Relaxed structures: Pm-3n Mo3Ga(100) on Pnna GeAsSe(001)

2 cells of Mo3Ga(100) on 1 of GeAsSe(001), with [010] along [100]; the film is strained by +3.2% and +3.2% in the plane and −1.2% along its normal. The learned potential PET-MAD placed the film on the substrate, for up to three pairs of terminations. DFT then relaxed up to 6 Å on each side of the interface, with the rest of the substrate held and the rest of the film rigid, and the same atoms of each slab alone.

The interface (16 As, 10 Ga, 16 Ge, 30 Mo and 16 Se atoms), relaxed in r2SCAN+rVV10:
88
Lattice="5.0911 0 0 0 10.1889 0 0 0 48" pbc="T T F"
Se 4.739 1.583 7.333
Se 2.9 8.609 7.33
As 2.148 4.232 7.608
As 0.402 5.965 7.607
Ge 3.823 0 8.815
Ge 1.03 2.556 9.007
Ge 1.521 7.64 9.008
Ge 3.821 5.096 9.211
As 2.145 0.879 10.407
As 0.406 9.315 10.412
Se 4.718 3.491 10.686
Se 2.925 6.698 10.686
Se 2.181 3.502 13.309
Se 0.365 6.687 13.309
As 4.691 0.873 13.544
As 2.945 9.316 13.544
Ge 1.273 5.094 14.795
Ge 3.595 2.547 14.971
Ge 4.041 7.642 14.971
Ge 1.273 0 15.146
As 4.691 4.222 16.397
As 2.945 5.967 16.397
Se 2.181 1.592 16.632
Se 0.365 8.597 16.632
Se 4.726 1.592 19.231
Se 2.91 8.597 19.231
As 2.146 4.222 19.466
As 0.4 5.967 19.466
Ge 3.818 0 20.717
Ge 1.05 2.547 20.892
Ge 1.496 7.642 20.892
Ge 3.818 5.094 21.068
As 2.146 0.873 22.319
As 0.4 9.316 22.319
Se 4.726 3.502 22.554
Se 2.91 6.687 22.554
As 4.325 0.715 25.097
Se 0.249 6.549 25.265
As 2.738 9.024 25.314
Se 2.582 3.97 25.376
Ge 0.71 4.735 26.726
Ge 0.779 9.728 26.651
Ge 3.283 2.197 26.761
Ge 4.182 7.779 26.976
Se 1.142 1.683 28.029
As 3.784 4.465 28.732
As 1.257 6.162 28.872
Se 3.599 9.744 28.977
Mo 3.555 2.093 29.469
Mo 3.739 6.952 29.493
Ga 1.107 2.277 30.889
Mo 2.386 4.787 30.972
Mo 5.011 4.786 30.956
Ga 1.128 7.417 31.008
Mo 2.269 9.904 31.109
Mo 5.004 9.896 31.069
Mo 3.657 2.266 32.063
Mo 3.683 7.3 32.07
Ga 3.692 4.783 33.348
Mo 1.13 1.001 33.37
Mo 1.144 3.526 33.361
Mo 1.146 6.043 33.352
Mo 1.129 8.611 33.41
Ga 3.678 9.883 33.378
Mo 3.68 2.24 34.506
Mo 3.675 7.323 34.509
Ga 1.129 2.251 35.77
Mo 2.395 4.798 35.769
Mo 4.954 4.798 35.769
Ga 1.129 7.345 35.77
Mo 2.395 9.893 35.769
Mo 4.954 9.893 35.769
Mo 3.674 2.251 37.015
Mo 3.674 7.346 37.015
Ga 3.673 4.799 38.099
Ga 3.673 9.893 38.099
Mo 1.128 0.983 38.193
Mo 1.129 3.52 38.192
Mo 1.128 6.078 38.193
Mo 1.129 8.615 38.192
Mo 3.665 2.249 39.5
Mo 3.665 7.344 39.5
Mo 2.346 4.802 40.33
Mo 4.993 4.793 40.331
Mo 2.346 9.896 40.33
Mo 4.993 9.887 40.331
Ga 1.116 2.251 40.669
Ga 1.116 7.346 40.669

The strained slab of Pm-3n Mo3Ga(100) alone (10 Ga and 30 Mo atoms), relaxed in r2SCAN+rVV10:
40
Lattice="5.0911 0 0 0 10.1889 0 0 0 24" pbc="T T F"
Mo 3.623 2.835 6.604
Mo 3.624 6.74 6.604
Ga 1.077 2.213 7.543
Ga 1.078 7.36 7.542
Mo 2.357 4.786 7.76
Mo 4.889 4.787 7.76
Mo 2.323 9.881 7.865
Mo 4.924 9.88 7.865
Mo 3.623 2.192 8.849
Mo 3.623 7.38 8.85
Mo 1.078 0.97 10.092
Mo 1.078 3.508 10.117
Ga 3.623 4.786 10.141
Mo 1.078 6.065 10.118
Mo 1.078 8.602 10.092
Ga 3.623 9.881 10.181
Mo 3.623 2.262 11.349
Mo 3.623 7.31 11.349
Ga 1.078 2.239 12.535
Mo 2.344 4.786 12.535
Mo 4.903 4.786 12.534
Ga 1.078 7.333 12.535
Mo 2.344 9.881 12.535
Mo 4.903 9.881 12.534
Mo 3.623 2.239 13.78
Mo 3.623 7.333 13.78
Ga 3.622 4.786 14.865
Ga 3.622 9.881 14.865
Mo 1.077 0.971 14.958
Mo 1.078 3.508 14.957
Mo 1.077 6.065 14.958
Mo 1.078 8.602 14.957
Mo 3.614 2.237 16.265
Mo 3.614 7.331 16.265
Mo 2.295 4.789 17.095
Mo 4.942 4.78 17.096
Mo 2.295 9.884 17.095
Mo 4.942 9.875 17.096
Ga 1.065 2.239 17.434
Ga 1.065 7.333 17.434

The interface (16 As, 10 Ga, 16 Ge, 30 Mo and 16 Se atoms), relaxed in r2SCAN+rVV10:
88
Lattice="5.0911 0 0 0 10.1889 0 0 0 48" pbc="T T F"
Se 4.739 1.583 7.037
Se 2.9 8.609 7.035
As 2.148 4.232 7.313
As 0.402 5.965 7.311
Ge 3.823 0 8.519
Ge 1.03 2.556 8.711
Ge 1.521 7.64 8.713
Ge 3.821 5.096 8.915
As 2.145 0.879 10.111
As 0.406 9.315 10.117
Se 4.718 3.491 10.391
Se 2.925 6.698 10.391
Se 2.181 3.502 13.014
Se 0.365 6.687 13.014
As 4.691 0.873 13.249
As 2.945 9.316 13.249
Ge 1.273 5.094 14.5
Ge 3.595 2.547 14.675
Ge 4.041 7.642 14.675
Ge 1.273 0 14.851
As 4.691 4.222 16.102
As 2.945 5.967 16.102
Se 2.181 1.592 16.337
Se 0.365 8.597 16.337
Se 4.726 1.592 18.936
Se 2.91 8.597 18.936
As 2.146 4.222 19.171
As 0.4 5.967 19.171
Ge 3.818 0 20.421
Ge 1.05 2.547 20.597
Ge 1.496 7.642 20.597
Ge 3.818 5.094 20.773
As 2.146 0.873 22.023
As 0.4 9.316 22.023
Se 4.726 3.502 22.258
Se 2.91 6.687 22.258
Se 2.205 3.474 24.853
Se 0.043 6.5 24.898
As 4.835 0.883 24.956
As 3.081 9.331 25.241
Ge 4.169 2.977 26.126
Ge 1.022 4.918 26.412
Ge 1.445 0.306 26.635
Ge 4.254 7.727 26.759
Se 2.847 1.685 28.171
As 2.606 6.47 28.151
Se 0.498 9.322 28.729
As 0.372 4.029 28.965
Mo 2.154 0.285 30.314
Ga 4.648 1.55 30.348
Ga 4.569 6.626 30.274
Mo 1.992 7.854 30.278
Mo 2.031 2.761 30.379
Mo 2.102 5.358 30.362
Mo 4.561 4.102 31.306
Mo 4.589 9.149 31.25
Mo 0.797 1.533 32.693
Mo 3.322 1.543 32.689
Ga 1.992 4.087 32.71
Mo 0.776 6.637 32.67
Mo 3.303 6.649 32.659
Ga 2.011 9.177 32.661
Mo 4.548 4.104 33.814
Mo 4.557 9.185 33.777
Mo 2.027 0.272 35.066
Ga 4.574 1.537 35.066
Mo 2.028 2.804 35.069
Mo 2.027 5.366 35.066
Ga 4.574 6.631 35.066
Mo 2.028 7.899 35.069
Mo 4.577 4.084 36.245
Mo 4.577 9.179 36.245
Mo 0.758 1.54 37.504
Mo 3.299 1.538 37.507
Ga 2.032 4.087 37.459
Mo 0.758 6.635 37.504
Mo 3.299 6.633 37.507
Ga 2.032 9.181 37.459
Mo 4.576 4.087 38.739
Mo 4.576 9.182 38.739
Mo 2.033 0.255 39.838
Mo 2.032 2.821 39.837
Mo 2.033 5.35 39.838
Mo 2.032 7.915 39.837
Ga 4.576 1.538 39.991
Ga 4.576 6.633 39.991
Mo 4.564 4.078 40.984
Mo 4.564 9.173 40.984

The strained slab of Pm-3n Mo3Ga(100) alone (10 Ga and 30 Mo atoms), relaxed in r2SCAN+rVV10:
40
Lattice="5.0911 0 0 0 10.1889 0 0 0 24" pbc="T T F"
Ga 4.589 1.497 6.575
Ga 4.589 6.591 6.575
Mo 2.043 0.316 6.858
Mo 2.043 2.679 6.857
Mo 2.043 5.41 6.858
Mo 2.043 7.773 6.857
Mo 4.588 4.044 7.704
Mo 4.588 9.139 7.704
Mo 0.768 1.497 9.085
Mo 3.319 1.497 9.085
Ga 2.044 4.044 9.121
Mo 0.768 6.591 9.085
Mo 3.319 6.591 9.085
Ga 2.044 9.138 9.121
Mo 4.59 4.045 10.235
Mo 4.59 9.139 10.235
Mo 2.042 0.232 11.493
Ga 4.588 1.497 11.493
Mo 2.043 2.764 11.496
Mo 2.042 5.326 11.493
Ga 4.588 6.591 11.493
Mo 2.043 7.859 11.496
Mo 4.591 4.045 12.672
Mo 4.591 9.139 12.672
Mo 0.772 1.5 13.931
Mo 3.314 1.498 13.934
Ga 2.046 4.047 13.886
Mo 0.772 6.595 13.931
Mo 3.314 6.593 13.934
Ga 2.046 9.141 13.886
Mo 4.59 4.047 15.166
Mo 4.59 9.142 15.166
Mo 2.047 0.215 16.265
Mo 2.047 2.781 16.264
Mo 2.047 5.31 16.265
Mo 2.047 7.875 16.264
Ga 4.59 1.498 16.418
Ga 4.59 6.593 16.418
Mo 4.579 4.038 17.411
Mo 4.579 9.133 17.411
